Relaxed point defects in AsTe (P21/c)

Each is one defect in a periodic cell, named by the atoms that it adds and removes. Nearby atoms may have rearranged, and its site needn't be the most stable one. Unless it was free, the lattice is the bulk crystal's, which may come from another functional.

One As vacancy (As31Te32, charge +1), relaxed in r2SCAN+rVV10:
63
Lattice="-4.1474 0 9.5125 -9.9062 0 -9.5715 0 -14.4718 0" pbc="T T T"
Te -8.134 -7.554 -6.815
Te -10.501 -12.015 -6.593
Te -10.21 -0.301 -6.525
As -6.662 -12.482 -6.419
As -10.53 -7.299 -5.771
Te -8.321 -3.891 -5.704
As -10.674 -4.823 -5.084
As -6.238 -9.491 -4.558
As -5.401 -2.116 -4.238
Te -8.605 -10.429 -3.976
As -6.398 -7.029 -3.81
Te -6.499 -14.28 -3.561
As -10.266 -1.808 -3.316
Te -8.801 -6.819 -2.757
Te -5.13 -10.727 -2.526
Te -6.908 -3.414 -2.49
Te -12.13 -10.684 -2.353
Te -10.168 -13.936 -2.151
Te -3.039 -14.13 -2.068
As -8.764 -9.188 -1.678
As -1.708 -9.095 -1.523
Te -5.249 -7.105 -1.434
Te -12.296 -7.046 -1.345
As -5.489 -14.302 -1.051
As -12.555 -14.153 -1.077
Te -10.42 -3.167 -1.069
Te -3.505 -3.377 -0.894
As -6.439 -9.314 -0.705
As -13.437 -9.273 -0.567
As -5.826 -2.284 -0.384
As -12.735 -2.162 -0.409
As -8.018 -12.416 0.31
As -1.315 -12.269 0.465
As -7.575 -5.252 0.529
As -0.579 -5.059 0.629
Te -3.55 -10.964 0.737
As -1.885 -0.257 0.791
Te -10.153 -11.081 0.992
As -8.493 -0.34 1.028
Te -8.715 -7.468 1.34
Te -1.759 -7.259 1.415
As -12.296 -5.21 1.529
As -5.268 -5.326 1.569
Te -10.992 -0.348 1.93
Te -4.255 -0.246 1.985
Te -8.931 -3.836 2.291
Te -1.875 -3.61 2.424
Te -6.914 -11.328 2.47
Te -5.202 -7.649 2.737
As -4.335 -12.216 2.892
Te -7.436 -0.412 3.437
As -7.622 -7.461 3.729
Te -5.498 -3.983 3.809
As -8.665 -12.761 4.398
As -7.849 -4.98 4.386
As -3.305 -9.532 5.137
As -2.735 -1.882 5.326
Te -5.669 -10.463 5.765
As -3.452 -7.055 5.815
Te -3.766 -14.078 6.098
As -7.266 -2.097 6.386
Te -5.878 -6.79 6.784
Te -3.965 -3.345 7.115

One As vacancy (As31Te32, charge -1), loosely relaxed in r2SCAN+rVV10:
63
Lattice="-4.1474 0 9.5125 -9.9062 0 -9.5715 0 -14.4718 0" pbc="T T T"
Te -10.063 -10.96 -7.207
Te -7.795 -7.221 -6.987
As -6.686 -12.64 -6.357
As -10.105 -5.988 -6.309
Te -10.247 -0.146 -6.118
Te -8.471 -3.753 -5.48
As -11.387 -12.343 -5.426
As -6.289 -9.46 -4.606
As -5.677 -2.096 -4.13
Te -8.592 -10.527 -3.968
As -6.544 -7.021 -3.849
Te -6.754 -14.317 -3.32
As -10.31 -1.91 -3.21
Te -8.952 -6.892 -2.813
Te -5.101 -10.657 -2.583
Te -12.13 -10.668 -2.323
Te -6.874 -3.49 -2.265
Te -3.169 -14.092 -2.063
Te -10.307 -14.061 -2.045
As -8.823 -9.254 -1.682
As -1.733 -9.085 -1.521
Te -5.422 -7.078 -1.394
Te -12.333 -6.933 -1.3
As -12.737 -14.3 -1.056
As -5.541 -14.331 -0.974
Te -10.602 -3.263 -0.97
Te -3.248 -3.22 -0.979
As -6.479 -9.381 -0.735
As -13.458 -9.185 -0.595
As -12.988 -2.322 -0.456
As -5.606 -2.339 -0.268
As -8.321 -12.22 0.269
As -1.216 -12.238 0.324
As -7.439 -5.513 0.417
Te -3.541 -11.158 0.828
Te -10.655 -11.267 0.926
As -8.536 -0.236 0.867
As -0.924 -5.204 1.038
As -1.507 -0.222 1.101
Te -8.642 -7.629 1.346
Te -1.926 -7.576 1.428
As -5.18 -5.423 1.56
As -11.424 -4.694 1.93
Te -10.923 -0.481 1.944
Te -3.931 -0.296 2.157
Te -7.173 -11.135 2.358
Te -8.857 -3.988 2.367
Te -2.401 -3.559 2.421
Te -5.051 -7.752 2.745
As -3.809 -12.343 3.154
Te -7.399 -0.35 3.251
As -7.535 -7.618 3.747
Te -5.594 -4.035 3.758
As -8.481 -12.581 4.108
As -7.86 -5.23 4.481
As -3.249 -9.463 5.149
As -2.694 -1.927 5.268
Te -5.614 -10.43 5.689
As -3.427 -6.991 5.825
Te -3.886 -14.181 6.113
As -7.446 -1.947 6.233
Te -5.861 -6.769 6.799
Te -4.052 -3.443 6.951

One As vacancy (As31Te32, charge -3), relaxed in r2SCAN+rVV10:
63
Lattice="-4.1474 0 9.5125 -9.9062 0 -9.5715 0 -14.4718 0" pbc="T T T"
Te -10.102 -11.029 -7.069
Te -7.948 -7.664 -6.537
As -6.593 -12.367 -6.281
Te -10.269 -0.267 -6.084
Te -8.356 -3.816 -5.888
As -10.355 -7.364 -5.616
As -11.432 -12.515 -5.304
As -10.576 -4.863 -5.023
As -6.226 -9.605 -4.535
As -5.426 -1.975 -4.394
As -6.466 -7.152 -4.005
Te -8.508 -10.651 -3.822
Te -6.688 -14.311 -3.506
As -10.289 -1.614 -3.025
Te -8.766 -6.915 -2.728
Te -6.868 -3.513 -2.678
Te -4.986 -10.759 -2.463
Te -12.039 -10.605 -2.434
Te -3.148 -14.088 -2.031
Te -10.706 -13.909 -1.625
As -8.626 -9.275 -1.597
As -1.646 -9.156 -1.58
Te -12.277 -6.929 -1.504
Te -5.219 -7.025 -1.397
As -5.61 -14.332 -1.117
Te -10.172 -3.391 -1.082
Te -3.502 -3.26 -0.993
As -6.253 -9.299 -0.684
As -13.356 -9.172 -0.679
As -5.894 -2.352 -0.533
As -12.486 -2.692 -0.056
As -8.443 -12.079 0.167
As -1.236 -12.222 0.404
As -8.998 -0.044 0.43
As -7.479 -5.254 0.48
As -0.938 -5.107 0.68
Te -3.619 -11.358 0.901
Te -10.622 -10.932 1.012
As -1.412 -0.24 1.049
Te -8.73 -7.434 1.246
As -12.562 -4.929 1.181
Te -1.601 -7.478 1.541
As -5.229 -5.373 1.597
Te -3.843 -0.505 2.009
Te -11.147 -0.141 2.009
Te -7.069 -11.201 2.247
Te -8.904 -3.789 2.173
Te -2.074 -3.763 2.622
Te -5.245 -7.717 2.736
Te -7.471 -0.412 3.309
As -3.857 -12.729 3.363
As -7.701 -7.458 3.65
Te -5.553 -4.055 3.884
As -8.349 -12.581 4.078
As -7.952 -4.99 4.319
As -3.237 -9.474 5.049
As -2.74 -1.892 5.587
Te -5.568 -10.499 5.668
As -3.514 -7.022 5.689
Te -3.884 -14.079 6.029
As -7.31 -1.9 6.219
Te -5.927 -6.841 6.746
Te -3.968 -3.392 7.379

One Te vacancy (As32Te31, charge +2), loosely relaxed in r2SCAN+rVV10:
63
Lattice="-4.1474 0 9.5125 -9.9062 0 -9.5715 0 -14.4718 0" pbc="T T T"
Te -8.089 -7.594 -6.834
As -6.7 -12.379 -6.464
Te -10.269 -14.414 -6.232
As -10.484 -7.438 -5.766
Te -8.422 -3.899 -5.753
As -10.715 -4.972 -5.089
As -11.867 -12.744 -4.994
As -6.242 -9.443 -4.562
As -5.455 -1.936 -4.194
Te -8.577 -10.448 -3.977
As -6.422 -6.979 -3.836
Te -6.592 -14.18 -3.359
As -10.074 -1.993 -3.213
Te -8.818 -6.804 -2.779
Te -5.088 -10.598 -2.522
Te -6.746 -3.465 -2.486
Te -12.233 -10.772 -2.369
Te -10.045 -14.1 -2.071
Te -3.375 -13.731 -1.981
As -8.732 -9.17 -1.69
As -1.819 -9.171 -1.623
Te -5.279 -6.987 -1.442
Te -12.349 -7.194 -1.324
Te -10.355 -3.351 -0.996
Te -3.298 -3.092 -1.012
As -12.357 -14.314 -0.866
As -5.722 -14.319 -0.863
As -6.385 -9.231 -0.696
As -13.604 -9.365 -0.586
As -5.721 -2.349 -0.356
As -12.657 -2.327 -0.346
As -1.503 -13.164 -0.082
As -8.337 -12.106 0.153
As -7.682 -5.165 0.597
As -0.631 -5.238 0.595
Te -10.626 -11.048 0.835
As -8.554 -0.096 0.819
Te -2.838 -11.261 1.075
Te -8.77 -7.418 1.348
As -1.715 -0.792 1.266
Te -1.736 -7.46 1.425
As -12.355 -5.252 1.515
As -5.354 -5.194 1.575
Te -10.941 -0.29 1.908
Te -7.108 -11.013 2.168
Te -4.184 -0.483 2.2
Te -1.987 -3.874 2.418
Te -8.992 -3.753 2.385
Te -5.215 -7.54 2.707
As -3.939 -12.513 3.097
Te -7.483 -0.163 3.271
As -7.639 -7.415 3.722
Te -5.589 -3.91 3.89
As -8.464 -12.308 3.976
As -7.909 -4.967 4.454
As -3.321 -9.53 5.099
As -2.493 -2.095 5.334
Te -5.71 -10.459 5.611
As -3.481 -7.075 5.83
Te -3.58 -14.287 6.119
As -7.269 -1.709 6.315
Te -5.923 -6.823 6.769
Te -3.926 -3.369 7.118

One Te vacancy (As32Te31, charge -2), relaxed in r2SCAN+rVV10:
63
Lattice="-4.1474 0 9.5125 -9.9062 0 -9.5715 0 -14.4718 0" pbc="T T T"
As -8.281 -5.235 -7.938
Te -10.032 -11.051 -7.291
Te -8.143 -7.586 -6.81
Te -10.083 -0.381 -6.579
As -6.758 -12.509 -6.395
As -10.581 -7.474 -5.828
As -11.186 -12.695 -5.617
Te -8.584 -3.88 -5.641
As -10.849 -5.034 -5.054
As -6.161 -9.475 -4.44
As -5.612 -1.943 -4.118
Te -8.501 -10.505 -3.901
As -6.422 -7.009 -3.753
As -10.291 -1.86 -3.62
Te -6.745 -14.214 -3.262
Te -8.847 -6.842 -2.75
Te -12.031 -10.756 -2.596
Te -5.082 -10.668 -2.357
Te -6.916 -3.417 -2.384
Te -3.141 -14.049 -2.077
As -8.729 -9.197 -1.626
Te -12.3 -7.036 -1.503
Te -5.3 -6.995 -1.367
Te -10.181 -2.685 -1.103
As -5.515 -14.293 -0.886
Te -3.418 -3.278 -0.934
As -12.934 -14.411 -0.833
As -13.285 -9.34 -0.77
As -6.415 -9.241 -0.599
As -12.67 -2.389 -0.353
As -5.747 -2.288 -0.295
As -1.234 -12.078 0.15
As -8.179 -12.141 0.39
As -1.125 -0.106 0.466
As -7.755 -5.113 0.617
As -0.702 -5.201 0.67
Te -10.585 -11.222 0.844
Te -3.616 -11.32 0.917
As -8.281 -0.12 1.16
Te -1.757 -7.503 1.343
Te -8.852 -7.385 1.329
As -5.413 -5.189 1.582
Te -10.781 -0.396 2.015
Te -3.983 -0.632 2.096
Te -9.044 -3.742 2.449
Te -7.231 -10.911 2.496
Te -2.069 -3.841 2.463
Te -5.285 -7.57 2.661
As -3.692 -12.76 3.135
Te -7.228 -14.437 3.548
As -7.7 -7.449 3.692
Te -5.6 -3.958 3.908
As -8.66 -12.332 4.228
As -7.925 -4.988 4.473
As -3.304 -9.577 4.96
As -2.705 -2.039 5.351
Te -5.616 -10.58 5.635
As -3.522 -7.108 5.686
Te -3.99 -14.321 6.273
As -7.389 -1.937 6.325
Te -5.921 -6.934 6.738
Te -3.82 -3.575 7.16
As -5.758 -9.273 7.926

One Te vacancy (As32Te31, charge -1, atomic moments summing to 0.5 μB), relaxed in r2SCAN+rVV10:
63
Lattice="-4.1474 0 9.5125 -9.9062 0 -9.5715 0 -14.4718 0" pbc="T T T"
As -8.263 -5.249 -7.968
Te -10.028 -11.021 -7.272
Te -8.122 -7.591 -6.821
Te -10.081 -0.363 -6.626
As -6.743 -12.496 -6.399
As -10.548 -7.478 -5.814
Te -8.5 -3.958 -5.665
As -11.179 -12.69 -5.631
As -10.809 -5.029 -5.086
As -6.158 -9.48 -4.442
As -5.638 -1.952 -4.133
Te -8.499 -10.502 -3.887
As -6.397 -7.015 -3.736
As -10.344 -1.758 -3.494
Te -6.796 -14.232 -3.28
Te -8.826 -6.859 -2.741
Te -12.043 -10.758 -2.54
Te -5.077 -10.678 -2.366
Te -6.884 -3.446 -2.372
Te -3.19 -14.046 -2.084
As -8.736 -9.207 -1.606
Te -12.287 -7.048 -1.502
Te -5.273 -7.008 -1.36
Te -10.252 -2.79 -1.123
As -5.547 -14.279 -0.908
Te -3.42 -3.252 -0.939
As -12.874 -14.385 -0.813
As -13.312 -9.328 -0.751
As -6.407 -9.248 -0.61
As -12.725 -2.368 -0.34
As -5.748 -2.279 -0.294
As -1.225 -12.036 0.16
As -8.204 -12.137 0.371
As -1.138 -0.075 0.442
As -0.707 -5.22 0.65
As -7.743 -5.127 0.628
Te -10.598 -11.203 0.845
Te -3.614 -11.298 0.93
As -8.307 -0.111 1.137
Te -8.844 -7.395 1.337
Te -1.764 -7.502 1.37
As -5.4 -5.192 1.585
Te -3.934 -0.612 2.046
Te -10.794 -0.381 2.012
Te -2.033 -3.836 2.433
Te -9.043 -3.745 2.445
Te -7.237 -10.924 2.481
Te -5.281 -7.564 2.678
As -3.696 -12.76 3.126
Te -7.264 -0.004 3.523
As -7.698 -7.446 3.706
Te -5.602 -3.957 3.906
As -8.635 -12.341 4.219
As -7.932 -4.985 4.475
As -3.293 -9.584 4.991
As -2.772 -2.076 5.382
Te -5.616 -10.583 5.639
As -3.521 -7.114 5.687
Te -3.842 -14.307 6.244
As -7.416 -1.923 6.309
Te -5.923 -6.925 6.741
Te -3.902 -3.58 7.194
As -5.778 -9.264 7.919

One interstitial As atom (As33Te32, charge +1), relaxed in r2SCAN+rVV10:
65
Lattice="-4.1474 0 9.5125 -9.9062 0 -9.5715 0 -14.4718 0" pbc="T T T"
Te -9.978 -11.18 -7.451
Te -8.113 -7.704 -6.739
As -6.613 -12.247 -6.379
Te -10.299 -0.398 -6.422
As -10.508 -7.488 -5.687
Te -8.372 -4.026 -5.734
As -11.171 -12.55 -5.568
As -10.697 -4.995 -5.056
As -6.059 -9.463 -4.397
As -5.55 -2.131 -4.214
Te -8.421 -10.477 -3.909
As -6.328 -7.005 -3.721
Te -6.645 -14.308 -3.601
As -10.258 -1.964 -3.133
Te -8.768 -6.834 -2.737
Te -11.958 -10.717 -2.551
Te -6.915 -3.427 -2.385
Te -9.796 -13.951 -2.301
Te -5.055 -10.699 -2.294
Te -3.182 -14.078 -2.146
As -8.673 -9.178 -1.633
As -1.576 -9.28 -1.468
Te -12.241 -7.061 -1.501
Te -5.202 -7.002 -1.349
As -5.596 -14.238 -1.162
Te -3.441 -3.283 -0.978
As -13.54 -0.247 -0.914
Te -10.536 -3.125 -0.815
As -13.229 -9.331 -0.704
As -6.385 -9.218 -0.568
As -11.61 -13.298 -0.521
As -13.056 -2.634 -0.397
As -5.75 -2.205 -0.381
As -1.485 -12.284 0.203
As -7.938 -11.823 0.529
As -7.595 -5.105 0.559
As -0.689 -5.325 0.687
As -8.223 -14.34 0.91
As -1.794 -0.281 0.891
Te -3.691 -11.177 1.019
Te -10.256 -10.718 1.096
Te -8.771 -7.331 1.278
Te -1.745 -7.571 1.508
As -12.373 -5.405 1.546
As -5.273 -5.189 1.552
Te -10.733 -0.107 1.715
Te -4.136 -0.351 2.158
Te -8.928 -3.692 2.331
Te -1.964 -3.867 2.461
Te -5.215 -7.546 2.664
Te -6.971 -10.897 2.803
As -3.702 -12.499 3.284
Te -7.472 -0.17 3.401
As -7.656 -7.411 3.657
Te -5.539 -3.913 3.835
As -8.547 -12.415 4.31
As -7.877 -4.936 4.388
As -3.33 -9.6 5.021
As -2.656 -2.079 5.397
As -3.533 -7.136 5.705
Te -5.565 -10.691 5.827
Te -3.893 -14.355 6.078
As -7.357 -1.997 6.278
Te -5.926 -6.999 6.779
Te -4.019 -3.692 6.96

One interstitial As atom (As33Te32, charge +3), relaxed in r2SCAN+rVV10:
65
Lattice="-4.1474 0 9.5125 -9.9062 0 -9.5715 0 -14.4718 0" pbc="T T T"
Te -10.078 -10.954 -7.237
Te -8.093 -7.527 -6.879
As -7.016 -12.643 -6.437
Te -10.334 -0.189 -6.189
As -10.506 -7.359 -5.838
Te -8.426 -3.885 -5.632
As -11.402 -12.372 -5.478
As -10.765 -4.906 -5.116
As -6.3 -9.502 -4.627
As -5.522 -2.127 -4.188
Te -8.665 -10.472 -4.04
As -6.496 -7.009 -3.988
Te -6.612 -14.326 -3.462
As -10.333 -1.962 -3.237
Te -8.876 -6.727 -2.89
Te -5.136 -10.819 -2.64
Te -6.965 -3.359 -2.387
Te -12.088 -10.71 -2.344
Te -10.285 -14.077 -2.107
Te -3.114 -14.078 -2.013
As -9.045 -9.105 -1.854
Te -5.319 -7.014 -1.575
As -12.694 -14.308 -1.073
As -6.586 -9.241 -1.115
Te -12.233 -7.055 -1.127
Te -10.546 -3.322 -1.005
Te -3.437 -3.308 -0.95
As -5.497 -14.294 -0.912
As -13.467 -9.308 -0.583
As -12.892 -2.323 -0.435
As -5.76 -2.296 -0.317
As -8.464 -12.453 0.188
As -1.174 -12.204 0.254
As -0.62 -5.091 0.623
Te -3.528 -11.18 0.734
As -7.495 -5.397 0.685
Te -10.626 -11.216 0.945
As -8.77 -0.399 0.92
As -1.483 -0.179 0.967
As -6.252 -9.28 1.319
Te -1.74 -7.361 1.348
As -12.353 -5.14 1.559
Te -8.352 -7.689 1.718
As -5.184 -5.048 1.661
Te -11.192 -0.518 1.935
Te -3.937 -0.272 1.934
Te -7.025 -11.672 2.265
Te -9.037 -4.167 2.415
Te -1.925 -3.675 2.394
As -3.796 -12.382 3.059
Te -4.761 -7.169 3.15
Te -7.581 -0.261 3.299
Te -5.594 -3.524 3.751
As -9.04 -12.825 4.417
As -7.084 -7.224 4.417
As -7.716 -4.776 4.594
As -3.096 -9.395 5.144
As -2.752 -1.972 5.317
Te -5.521 -10.321 5.529
As -3.259 -6.933 5.963
Te -3.892 -14.208 6.101
As -7.348 -1.954 6.343
Te -5.73 -6.74 6.917
Te -4.071 -3.446 7.035
As -5.826 -9.191 7.871

One interstitial As atom (As33Te32, charge +5), loosely relaxed in r2SCAN+rVV10:
65
Lattice="-4.1474 0 9.5125 -9.9062 0 -9.5715 0 -14.4718 0" pbc="T T T"
Te -10.04 -10.964 -7.232
Te -8.179 -7.659 -6.832
As -6.988 -12.556 -6.374
Te -10.274 -0.231 -6.24
As -10.592 -7.386 -5.83
Te -8.371 -3.989 -5.647
As -11.284 -12.415 -5.432
As -10.759 -4.916 -5.137
As -6.247 -9.56 -4.528
As -6.575 -7.042 -4.076
As -5.498 -2.083 -4.126
Te -8.59 -10.543 -3.89
Te -6.668 -14.343 -3.357
As -10.226 -1.969 -3.134
Te -8.916 -6.75 -2.891
Te -5.065 -10.806 -2.5
Te -6.809 -3.439 -2.352
Te -12.076 -10.731 -2.292
Te -10.274 -14.053 -1.986
Te -3.138 -14.01 -2.02
As -8.918 -9.087 -1.746
Te -5.292 -6.795 -1.687
As -1.713 -9.208 -1.627
Te -12.308 -7.035 -1.36
As -6.445 -9.013 -1.067
As -12.726 -14.296 -1.038
Te -3.253 -3.226 -1.008
As -5.469 -14.305 -0.864
Te -10.533 -3.275 -0.906
As -13.478 -9.261 -0.608
As -12.917 -2.307 -0.421
As -5.596 -2.348 -0.297
As -8.426 -12.235 0.252
As -1.276 -12.124 0.287
As -7.625 -5.141 0.624
As -0.556 -5.121 0.606
As -8.941 -0.21 0.565
Te -3.588 -11.113 0.938
As -1.499 -0.13 0.944
Te -10.53 -10.989 1.117
Te -1.75 -7.346 1.322
As -6.866 -9.169 1.389
As -5.254 -5.262 1.413
Te -8.772 -7.332 1.58
As -12.306 -5.277 1.595
Te -11.215 -0.397 1.913
Te -3.885 -0.308 2.023
Te -1.857 -3.662 2.359
Te -7.042 -12.034 2.495
Te -8.878 -3.776 2.485
Te -5.19 -7.571 2.766
As -3.725 -12.438 3.206
Te -7.578 -0.239 3.156
Te -5.182 -3.986 3.699
As -7.341 -7.234 4.351
As -9.039 -12.873 4.52
As -7.549 -4.73 4.544
As -3.158 -9.591 5.142
As -2.605 -1.986 5.321
Te -5.577 -10.476 5.61
As -3.317 -7.102 5.787
Te -3.785 -14.236 6.078
As -7.267 -1.862 6.286
Te -5.795 -6.822 6.702
Te -3.973 -3.461 7.013

One interstitial As atom (As33Te32, charge -1), relaxed in r2SCAN+rVV10:
65
Lattice="-4.1474 0 9.5125 -9.9062 0 -9.5715 0 -14.4718 0" pbc="T T T"
As -8.281 -5.226 -7.879
Te -9.997 -10.901 -7.184
Te -8.19 -7.618 -6.822
As -6.64 -12.69 -6.352
Te -10.192 -0.113 -6.119
As -10.647 -7.301 -5.674
Te -8.444 -3.936 -5.558
As -11.316 -12.317 -5.415
As -10.819 -4.866 -4.987
As -6.077 -9.542 -4.599
As -5.6 -2.085 -4.118
Te -8.411 -10.533 -4.014
As -6.317 -7.095 -3.877
Te -6.7 -14.288 -3.388
As -10.286 -1.942 -3.159
Te -8.677 -6.896 -2.763
Te -4.977 -10.761 -2.548
Te -12.052 -10.552 -2.363
Te -6.87 -3.502 -2.324
Te -3.137 -14.096 -2.051
Te -10.178 -14.058 -2.029
As -8.621 -9.27 -1.65
As -1.713 -9.176 -1.588
Te -12.449 -6.823 -1.56
Te -5.132 -7.077 -1.484
As -5.548 -14.273 -1.019
As -12.589 -14.23 -0.993
Te -10.513 -3.283 -0.913
Te -3.41 -3.252 -0.878
As -6.246 -9.317 -0.706
As -13.434 -9.083 -0.675
As -5.752 -2.264 -0.294
As -12.838 -2.24 -0.333
As -8.315 -12.2 0.256
As -1.179 -12.131 0.338
Te -10.188 -7.485 0.521
As -7.281 -5.276 0.629
As -0.699 -5.106 0.72
Te -3.524 -11.13 0.882
As -8.419 -0.233 0.909
Te -10.661 -11.293 0.951
As -1.391 -0.115 1.064
As -7.767 -7.562 1.384
Te -1.828 -7.34 1.499
As -5.013 -5.275 1.678
Te -10.797 -0.544 1.968
Te -3.826 -0.298 2.055
Te -7.155 -11.064 2.309
Te -8.854 -3.967 2.291
Te -1.926 -3.616 2.509
Te -5.065 -7.655 2.899
As -3.747 -12.409 3.163
Te -7.284 -0.291 3.29
As -7.491 -7.382 3.863
Te -5.411 -3.902 3.86
As -8.421 -12.53 4.081
As -7.75 -4.935 4.436
As -3.264 -9.519 5.073
As -2.717 -1.943 5.42
As -3.636 -7.035 5.539
Te -5.596 -10.543 5.696
Te -3.81 -14.151 6.192
As -7.391 -1.982 6.336
Te -5.981 -6.841 6.78
Te -4.049 -3.376 7.159

One interstitial As atom (As33Te32, charge -3), loosely relaxed in r2SCAN+rVV10:
65
Lattice="-4.1474 0 9.5125 -9.9062 0 -9.5715 0 -14.4718 0" pbc="T T T"
Te -10.408 -10.822 -7.166
Te -8.176 -7.673 -6.781
Te -10.318 -0.122 -6.137
As -10.607 -7.344 -5.853
Te -8.347 -3.946 -5.822
As -11.603 -12.416 -5.472
As -10.729 -4.828 -5.222
As -6.176 -9.535 -4.433
As -5.521 -1.954 -4.181
Te -8.557 -10.474 -3.925
As -6.416 -7.044 -3.824
Te -6.634 -14.213 -3.31
As -10.174 -1.963 -3.277
Te -8.837 -6.782 -2.835
Te -12.087 -10.754 -2.603
Te -6.87 -3.437 -2.446
Te -5.141 -10.722 -2.293
Te -9.922 -14.023 -2.217
Te -3.059 -14.143 -2.024
As -8.789 -9.131 -1.68
Te -12.291 -7.073 -1.504
As -1.613 -9.301 -1.404
Te -5.313 -7.012 -1.426
As -12.37 -0.027 -1.25
Te -3.399 -3.398 -0.975
Te -10.347 -3.344 -0.993
As -5.384 -14.368 -0.798
As -13.275 -9.366 -0.706
As -6.505 -9.221 -0.616
As -12.734 -2.582 -0.294
As -5.714 -2.39 -0.322
As -1.556 -11.943 0.228
As -13.145 -12.858 0.414
As -7.857 -12.147 0.491
As -0.55 -5.149 0.522
As -7.672 -5.145 0.632
Te -10.301 -11.251 0.666
As -1.079 -14.36 0.865
Te -4.118 -11.069 1.077
As -8.132 -0.133 1.175
Te -1.823 -7.357 1.342
Te -8.82 -7.384 1.414
As -12.318 -5.288 1.429
As -5.343 -5.236 1.567
Te -10.666 -0.461 1.82
Te -4.021 -0.56 1.959
Te -1.858 -3.635 2.237
Te -8.961 -3.717 2.451
Te -7.241 -10.901 2.706
Te -5.242 -7.621 2.692
As -10.958 -12.555 2.841
As -4.067 -12.703 3.111
Te -7.34 -14.47 3.655
As -7.632 -7.419 3.775
Te -5.499 -3.909 3.825
As -8.844 -12.368 4.253
As -7.792 -4.952 4.498
As -3.451 -9.553 5.004
As -2.596 -2.025 5.338
As -3.604 -7.089 5.725
Te -5.722 -10.589 5.799
Te -3.815 -14.263 6.038
As -7.336 -2.016 6.311
Te -5.984 -6.941 6.79
Te -3.916 -3.546 7.101

One interstitial Te atom (As32Te33, charge +2), relaxed in r2SCAN+rVV10:
65
Lattice="-4.1474 0 9.5125 -9.9062 0 -9.5715 0 -14.4718 0" pbc="T T T"
As -8.303 -5.438 -7.982
Te -9.986 -11.177 -6.971
Te -8.219 -7.783 -6.862
Te -10.455 -0.496 -6.271
As -10.626 -7.62 -5.805
Te -8.501 -4.151 -5.708
As -11.423 -12.67 -5.365
As -10.84 -5.148 -5.083
As -6.218 -9.571 -4.579
As -4.986 -1.678 -4.386
Te -8.153 -0.698 -4.249
As -6.553 -7.086 -4.021
Te -8.469 -10.687 -3.839
Te -5.803 -13.79 -3.366
As -10.609 -2.276 -3.114
Te -8.928 -6.947 -2.895
Te -6.808 -2.886 -2.675
Te -12.131 -10.853 -2.462
Te -4.981 -10.501 -2.461
Te -10.319 -14.327 -2.097
Te -2.925 -13.994 -1.881
As -8.725 -9.233 -1.658
As -1.718 -9.361 -1.64
Te -5.37 -6.863 -1.637
Te -12.335 -7.18 -1.429
Te -3.562 -3.371 -1.011
As -12.719 -14.465 -0.905
Te -10.655 -3.491 -0.804
As -13.454 -9.427 -0.687
As -6.377 -9.084 -0.71
As -5.216 -14.204 -0.555
As -5.794 -2.167 -0.36
As -12.956 -2.418 -0.17
As -8.321 -12.243 0.01
As -1.118 -12.11 0.391
As -7.712 -5.105 0.555
As -0.753 -5.37 0.654
As -1.455 -0.142 0.707
Te -10.617 -11.251 0.756
As -8.467 -0.224 0.751
Te -3.497 -11.184 0.949
Te -8.835 -7.368 1.229
Te -1.85 -7.625 1.375
As -5.404 -5.251 1.569
Te -7.048 -10.998 1.937
Te -3.81 -0.447 1.899
Te -10.777 -0.451 1.953
Te -2.058 -3.958 2.442
Te -9.037 -3.77 2.418
Te -5.304 -7.62 2.646
As -10.69 -12.539 3.032
As -3.809 -12.566 3.138
Te -7.229 -0.16 3.157
As -7.74 -7.507 3.618
As -8.285 -12.313 3.832
Te -5.637 -4.048 3.901
As -7.977 -5.073 4.433
As -3.292 -9.611 5.046
As -3.028 -2.294 5.531
Te -5.643 -10.614 5.558
As -3.556 -7.159 5.767
Te -3.934 -14.405 6.266
As -7.013 -1.913 6.449
Te -5.999 -7.017 6.744
Te -4.18 -3.693 7.403

One interstitial Te atom (As32Te33, charge +4), loosely relaxed in r2SCAN+rVV10:
65
Lattice="-4.1474 0 9.5125 -9.9062 0 -9.5715 0 -14.4718 0" pbc="T T T"
Te -9.914 -11.1 -7.355
Te -8.049 -7.613 -6.829
As -6.985 -12.483 -6.295
Te -10.264 -0.371 -6.333
As -10.469 -7.495 -5.832
Te -8.397 -3.99 -5.686
As -11.122 -12.5 -5.509
As -10.707 -5.048 -5.088
As -6.246 -9.527 -4.367
As -5.49 -2.219 -4.157
Te -8.565 -10.583 -3.833
As -6.4 -7.092 -3.642
Te -6.659 -14.423 -3.457
As -10.247 -1.942 -3.208
Te -8.859 -6.902 -2.719
Te -12.217 -10.641 -2.636
Te -6.851 -3.547 -2.368
Te -5.132 -10.761 -2.321
Te -3.117 -14.107 -2.123
Te -10.365 -14.023 -2.016
As -8.848 -9.252 -1.595
As -1.659 -9.203 -1.582
Te -12.292 -6.982 -1.479
Te -5.329 -7.21 -1.243
As -12.804 -14.356 -1.08
As -5.456 -14.354 -0.982
Te -10.505 -3.289 -1.007
Te -3.325 -3.326 -0.971
As -13.387 -9.208 -0.715
As -6.56 -9.394 -0.517
As -12.893 -2.366 -0.438
As -5.655 -2.347 -0.351
As -8.48 -12.313 0.143
As -1.233 -12.213 0.199
As -7.522 -5.093 0.506
As -9.084 -0.228 0.549
As -0.586 -5.221 0.619
As -1.481 -0.216 0.827
Te -3.493 -11.132 0.935
Te -10.282 -10.878 1.324
Te -1.706 -7.472 1.347
Te -8.746 -7.259 1.293
As -5.214 -5.115 1.544
As -12.305 -5.273 1.55
Te -3.836 -0.38 1.949
Te -11.409 -0.262 1.857
Te -6.541 -12.51 2.009
Te -8.912 -3.652 2.258
Te -1.935 -3.87 2.427
Te -5.155 -7.487 2.612
Te -7.832 -0.435 3.145
As -3.567 -12.523 3.188
Te -7.429 -10.348 3.582
As -7.575 -7.265 3.656
Te -5.469 -3.833 3.815
As -7.835 -4.792 4.371
As -9.087 -12.962 4.632
As -3.189 -9.273 4.871
As -2.651 -2.096 5.312
Te -5.289 -10.706 5.642
As -3.56 -6.888 5.734
Te -3.835 -14.338 5.994
As -7.286 -2.023 6.291
Te -6.001 -6.93 6.712
Te -4.019 -3.53 7.026
